Relaxed surfaces of SnMn2O6 (P-31m)

Miller indices refer to the conventional cell with roughly a = 4.8 Å, c = 4.3 Å. A slab's termination, or an adsorbate's site, needn't be the most stable one. Unless it was free, the lattice is the bulk crystal's, which may come from another functional.

A (10-11) slab (8 Mn, 24 O and 4 Sn atoms), relaxed in r2SCAN+rVV10:
36
Lattice="4.8408 0 0 2.4196 6.0834 0 0 0 25.6977" pbc="T T F"
O 6.396 5.845 7.142
O 3.26 2.306 7.403
Mn 2.616 0.697 7.812
O 4.061 5.052 7.898
O 0.91 1.341 8.348
Sn 4.784 3.167 8.382
Mn 2.49 5.723 8.655
O 1.726 4.024 9.06
O 3.352 0.49 9.431
O 3.966 3.016 10.22
O 3.179 5.54 10.459
Mn 2.413 3.866 10.81
O 1.55 2.204 11.046
Sn 2.407 0.329 11.313
O 5.691 4.545 11.577
Mn 4.836 2.892 11.857
O 4.124 1.174 12.13
O 3.265 3.697 12.488
O 1.574 0.158 13.21
O 5.555 2.681 13.567
Mn 4.843 0.963 13.841
O 6.407 5.394 14.12
Sn 2.431 3.526 14.384
O 3.289 1.652 14.652
Mn 4.845 6.072 14.887
O 4.079 4.398 15.239
O 0.872 0.84 15.478
O 1.486 3.365 16.267
O 5.532 5.915 16.637
Mn 4.768 4.216 17.043
Sn 4.895 0.689 17.315
O 3.929 2.515 17.35
O 3.196 4.887 17.799
Mn 2.222 3.158 17.886
O 1.578 1.55 18.294
O 5.703 4.094 18.556

A (10-12) slab (24 Mn, 72 O and 12 Sn atoms), relaxed in r2SCAN+rVV10:
108
Lattice="9.4734 0 0 0.0133 9.669 0 0 0 25.866" pbc="T T F"
O 8.618 2.866 7.022
O 8.624 7.701 7.022
O 5.25 2.147 7.201
O 5.257 6.982 7.201
Mn 7.002 2.626 7.644
Mn 7.008 7.46 7.644
O 0.847 0.906 7.777
O 0.854 5.74 7.777
O 1.862 3.303 8.16
O 1.869 8.138 8.16
Sn 3.661 2.421 8.28
O 6.588 4.132 8.335
Sn 3.668 7.255 8.28
O 6.595 8.967 8.335
Mn 0.152 2.381 8.5
Mn 0.159 7.215 8.5
O 7.885 1.724 8.95
O 7.892 6.559 8.95
O 3.231 0.609 9.015
O 3.237 5.443 9.015
Mn 1.405 0.032 9.228
Mn 1.412 4.866 9.228
O 9.264 4.007 9.513
O 9.271 8.841 9.513
O 4.517 3.294 9.858
O 4.523 8.129 9.858
Sn 7.44 4.832 10.018
Sn 7.446 9.666 10.018
O 0.921 1.597 10.116
O 0.928 6.431 10.116
O 5.549 0.891 10.372
O 5.555 5.725 10.372
Mn 3.907 0.004 10.701
Mn 3.914 4.838 10.701
O 2.205 4.1 10.843
O 2.211 8.935 10.843
O 6.86 3.135 11.095
O 6.867 7.97 11.095
Mn 5.157 2.42 11.376
Mn 5.164 7.255 11.376
O 3.487 1.573 11.592
O 3.494 6.407 11.592
O 8.175 0.868 11.727
O 8.182 5.703 11.727
Sn 1.616 2.43 11.878
Sn 1.623 7.264 11.878
O 4.607 4.007 12.226
O 4.613 8.842 12.226
O 9.247 3.285 12.27
O 9.254 8.119 12.27
Mn 7.624 2.42 12.625
Mn 7.631 7.254 12.625
O 1.099 0.718 12.947
O 5.91 1.707 12.919
O 1.106 5.553 12.947
O 5.917 6.542 12.919
Mn 8.859 0.006 13.241
Mn 8.865 4.841 13.241
O 2.409 3.253 13.64
O 7.242 3.975 13.596
O 2.416 8.087 13.64
O 7.248 8.81 13.596
Sn 5.4 4.83 13.988
Sn 5.406 9.665 13.988
O 8.307 1.557 14.139
O 8.314 6.392 14.139
O 3.522 0.853 14.274
O 3.529 5.688 14.274
Mn 1.852 0.006 14.49
Mn 1.859 4.84 14.49
O 0.155 4.125 14.771
O 0.162 8.959 14.771
O 4.811 3.16 15.023
O 4.818 7.995 15.023
Mn 3.102 2.422 15.165
Mn 3.109 7.257 15.165
O 1.46 1.535 15.494
O 1.467 6.37 15.494
O 6.088 0.829 15.75
Sn 9.049 2.428 15.848
O 6.094 5.663 15.75
Sn 9.056 7.263 15.848
O 2.499 3.966 16.008
O 2.506 8.8 16.008
O 7.225 3.254 16.353
O 7.232 8.088 16.353
Mn 5.604 2.394 16.638
Mn 5.611 7.228 16.638
O 8.597 0.702 16.916
O 3.778 1.817 16.851
O 8.604 5.536 16.916
O 3.785 6.651 16.851
Mn 6.857 0.045 17.366
Mn 6.864 4.88 17.366
O 0.427 3.128 17.531
O 0.434 7.963 17.531
Sn 3.348 0.005 17.586
Sn 3.354 4.839 17.586
O 5.153 3.957 17.706
O 5.16 8.792 17.706
O 6.162 1.52 18.089
O 6.169 6.354 18.089
Mn 0.014 4.634 18.222
Mn 0.021 9.469 18.222
O 1.759 0.279 18.665
O 1.765 5.113 18.665
O 7.872 4.394 18.844
O 7.878 9.228 18.844

A (2-1-12) slab (28 Mn, 84 O and 14 Sn atoms), relaxed in r2SCAN+rVV10:
126
Lattice="8.3699 0 0 0 13.1051 0 0 0 26.5505" pbc="T T F"
O 0 0.528 7.154
O 0 7.081 7.154
O 1.43 4.995 7.999
O 6.94 4.995 7.999
O 1.43 11.547 7.999
O 6.94 11.547 7.999
Mn 1.277 0.165 8.349
Mn 7.092 0.165 8.349
Mn 1.277 6.717 8.349
Mn 7.092 6.717 8.349
O 1.484 2.143 8.546
O 6.886 2.143 8.546
Sn 0 3.609 8.464
O 1.484 8.695 8.546
O 6.886 8.695 8.546
Sn 0 10.162 8.464
O 4.185 2.447 8.762
O 4.185 9 8.762
O 2.809 0.222 9.472
O 5.56 0.222 9.472
O 2.809 6.775 9.472
O 5.56 6.775 9.472
O 0 0.096 9.631
O 0 6.648 9.631
Mn 2.833 2.115 9.875
Mn 5.537 2.115 9.875
Mn 2.833 8.668 9.875
Mn 5.537 8.668 9.875
Sn 4.185 5.411 10.118
Sn 4.185 11.963 10.118
O 2.701 3.974 10.27
O 5.669 3.974 10.27
O 2.701 10.527 10.27
O 5.669 10.527 10.27
O 0 4.071 10.435
O 0 10.624 10.435
O 4.185 1.918 11.199
O 4.185 8.471 11.199
O 1.476 2.022 11.283
O 6.894 2.022 11.283
O 1.476 8.574 11.283
O 6.894 8.574 11.283
Mn 1.407 3.856 11.626
Mn 6.963 3.856 11.626
Mn 1.407 10.408 11.626
Mn 6.963 10.408 11.626
Sn 0 0.648 11.685
Sn 0 7.2 11.685
O 1.483 5.743 11.923
O 6.887 5.743 11.923
O 1.483 12.295 11.923
O 6.887 12.295 11.923
O 4.185 5.874 12.068
O 4.185 12.427 12.068
O 0 3.688 12.861
O 0 10.24 12.861
O 2.707 3.812 12.969
O 5.663 3.812 12.969
O 2.707 10.365 12.969
O 5.663 10.365 12.969
Sn 4.185 2.39 13.275
Mn 2.765 5.666 13.275
Mn 5.605 5.666 13.275
Sn 4.185 8.942 13.275
Mn 2.765 12.218 13.275
Mn 5.605 12.218 13.275
O 2.707 0.967 13.581
O 5.663 0.967 13.581
O 2.707 7.519 13.581
O 5.663 7.519 13.581
O 0 1.091 13.69
O 0 7.644 13.69
O 4.185 5.458 14.483
O 4.185 12.01 14.483
O 1.483 5.589 14.628
O 6.887 5.589 14.628
O 1.483 12.142 14.628
O 6.887 12.142 14.628
Mn 1.407 0.924 14.925
Mn 6.963 0.924 14.925
Sn 0 4.132 14.866
Mn 1.407 7.476 14.925
Mn 6.963 7.476 14.925
Sn 0 10.684 14.866
O 1.476 2.758 15.267
O 6.894 2.758 15.267
O 1.476 9.31 15.267
O 6.894 9.31 15.267
O 4.185 2.861 15.351
O 4.185 9.413 15.351
O 0 0.708 16.115
O 0 7.26 16.115
O 2.701 0.805 16.281
O 5.669 0.805 16.281
O 2.701 7.357 16.281
O 5.669 7.357 16.281
Sn 4.185 5.921 16.432
Sn 4.185 12.473 16.432
Mn 2.833 2.664 16.675
Mn 5.537 2.664 16.675
Mn 2.833 9.217 16.675
Mn 5.537 9.217 16.675
O 0 4.683 16.919
O 0 11.236 16.919
O 2.809 4.557 17.079
O 5.56 4.557 17.079
O 2.809 11.11 17.079
O 5.56 11.11 17.079
O 4.185 2.332 17.788
O 4.185 8.885 17.788
O 1.484 2.636 18.004
O 6.886 2.636 18.004
O 1.484 9.189 18.004
O 6.886 9.189 18.004
Sn 0 1.17 18.086
Sn 0 7.723 18.086
Mn 1.277 4.614 18.201
Mn 7.092 4.614 18.201
Mn 1.277 11.167 18.201
Mn 7.092 11.167 18.201
O 1.43 6.337 18.551
O 6.94 6.337 18.551
O 1.43 12.89 18.551
O 6.94 12.89 18.551
O 0 4.251 19.396
O 0 10.804 19.396

A (11-22) slab (28 Mn, 84 O and 14 Sn atoms), relaxed in r2SCAN+rVV10:
126
Lattice="8.3699 0 0 0 13.1026 0 0 0 24.6359" pbc="T T F"
O 4.185 0.269 6.975
O 4.185 6.82 6.975
O 4.185 2.885 7.173
O 4.185 9.436 7.173
O 1.615 0.168 7.262
O 6.755 0.168 7.262
O 1.615 6.719 7.262
O 6.755 6.719 7.262
Mn 2.704 1.536 7.492
Mn 5.666 1.536 7.492
Mn 2.704 8.087 7.492
Mn 5.666 8.087 7.492
O 1.508 2.787 7.579
O 6.862 2.787 7.579
Sn 4.185 4.872 7.61
O 1.508 9.339 7.579
O 6.862 9.339 7.579
Sn 4.185 11.423 7.61
O 0 5.047 8.672
O 0 11.598 8.672
Sn 0 2.976 8.943
O 2.659 4.902 8.88
O 5.711 4.902 8.88
Sn 0 9.527 8.943
O 2.659 11.453 8.88
O 5.711 11.453 8.88
Mn 1.373 6.262 8.998
Mn 6.997 6.262 8.998
Mn 1.373 12.813 8.998
Mn 6.997 12.813 8.998
O 2.747 1.038 9.231
O 5.623 1.038 9.231
O 2.747 7.589 9.231
O 5.623 7.589 9.231
O 0 0.924 9.307
O 0 7.475 9.307
O 4.185 3.246 10.36
O 4.185 9.797 10.36
O 1.457 3.149 10.5
O 6.913 3.149 10.5
O 1.457 9.7 10.5
O 6.913 9.7 10.5
Sn 4.185 1.202 10.725
Mn 2.762 4.465 10.701
Mn 5.608 4.465 10.701
Sn 4.185 7.753 10.725
Mn 2.762 11.016 10.701
Mn 5.608 11.016 10.701
O 4.185 5.691 10.945
O 1.464 5.788 10.862
O 6.906 5.788 10.862
O 4.185 12.242 10.945
O 1.464 12.339 10.862
O 6.906 12.339 10.862
O 0 1.453 12.015
O 0 8.005 12.015
O 2.699 1.353 12.133
O 5.671 1.353 12.133
O 2.699 7.904 12.133
O 5.671 7.904 12.133
Mn 1.371 2.674 12.318
Mn 6.999 2.674 12.318
Sn 0 5.95 12.318
Mn 1.371 9.226 12.318
Mn 6.999 9.226 12.318
Sn 0 12.501 12.318
O 2.699 3.996 12.503
O 5.671 3.996 12.503
O 2.699 10.547 12.503
O 5.671 10.547 12.503
O 0 3.895 12.62
O 0 10.447 12.62
O 4.185 6.209 13.691
O 4.185 12.76 13.691
O 1.464 6.112 13.773
O 6.906 6.112 13.773
O 1.464 12.663 13.773
O 6.906 12.663 13.773
Mn 2.762 0.884 13.935
Mn 5.608 0.884 13.935
Sn 4.185 4.147 13.911
Mn 2.762 7.435 13.935
Mn 5.608 7.435 13.935
Sn 4.185 10.698 13.911
O 1.457 2.199 14.136
O 6.913 2.199 14.136
O 1.457 8.751 14.136
O 6.913 8.751 14.136
O 4.185 2.103 14.276
O 4.185 8.654 14.276
O 0 4.425 15.329
O 0 10.976 15.329
O 2.747 4.31 15.405
O 5.623 4.31 15.405
O 2.747 10.862 15.405
O 5.623 10.862 15.405
Mn 1.373 5.638 15.638
Mn 6.997 5.638 15.638
Mn 1.373 12.189 15.638
Mn 6.997 12.189 15.638
Sn 0 2.373 15.693
Sn 0 8.924 15.693
O 2.659 0.447 15.756
O 5.711 0.447 15.756
O 2.659 6.998 15.756
O 5.711 6.998 15.756
O 0 0.302 15.964
O 0 6.853 15.964
Sn 4.185 0.477 17.025
Sn 4.185 7.028 17.025
O 1.508 2.561 17.056
O 6.862 2.561 17.056
Mn 2.704 3.813 17.144
Mn 5.666 3.813 17.144
O 1.508 9.113 17.056
O 6.862 9.113 17.056
Mn 2.704 10.364 17.144
Mn 5.666 10.364 17.144
O 1.615 5.181 17.374
O 6.755 5.181 17.374
O 1.615 11.732 17.374
O 6.755 11.732 17.374
O 4.185 2.464 17.462
O 4.185 9.015 17.462
O 4.185 5.08 17.661
O 4.185 11.631 17.661

A (10-11) slab (12 Mn, 36 O and 6 Sn atoms), relaxed in r2SCAN+rVV10 with the first 22 atoms held:
54
Lattice="4.8408 0 0 2.4196 6.0834 0 0 0 31.7724" pbc="T T F"
O 4.129 1.178 12.138
O 3.274 3.693 12.483
O 1.565 0.162 13.215
O 5.55 2.678 13.56
Mn 4.84 0.969 13.86
O 6.405 5.403 14.103
Sn 2.419 3.53 14.368
O 3.274 1.657 14.632
Mn 2.419 0.007 14.875
O 4.128 4.382 15.175
O 0.853 0.814 15.52
O 1.564 3.366 16.252
O 5.55 5.882 16.597
Mn 4.839 4.174 16.897
O 3.984 2.524 17.141
Sn 4.839 0.651 17.405
O 3.273 4.861 17.669
Mn 2.418 3.212 17.913
O 1.707 1.503 18.213
O 5.693 4.019 18.558
O 3.984 0.488 19.289
O 3.129 3.003 19.634
O 6.403 5.845 7.143
O 3.267 2.305 7.402
Mn 2.623 0.697 7.813
O 4.068 5.052 7.897
O 0.916 1.341 8.347
Sn 4.79 3.167 8.38
Mn 2.496 5.724 8.655
O 1.732 4.024 9.058
O 3.358 0.489 9.432
O 3.971 3.013 10.215
O 3.186 5.54 10.46
Mn 2.418 3.866 10.807
O 1.556 2.202 11.044
Sn 2.414 0.329 11.318
O 5.697 4.543 11.576
Mn 4.84 2.887 11.851
Mn 2.417 1.293 19.921
O 3.981 5.721 20.197
Sn 4.844 3.852 20.455
O 0.861 1.979 20.729
Mn 4.84 0.315 20.965
O 6.492 4.724 21.312
O 3.287 1.167 21.557
O 3.899 3.692 22.34
O 0.685 0.157 22.714
Mn 2.34 4.541 23.118
Sn 2.467 1.014 23.392
O 1.501 2.84 23.426
O 5.609 5.213 23.875
Mn 4.635 3.484 23.96
O 3.991 1.877 24.37
O 3.274 4.419 24.63
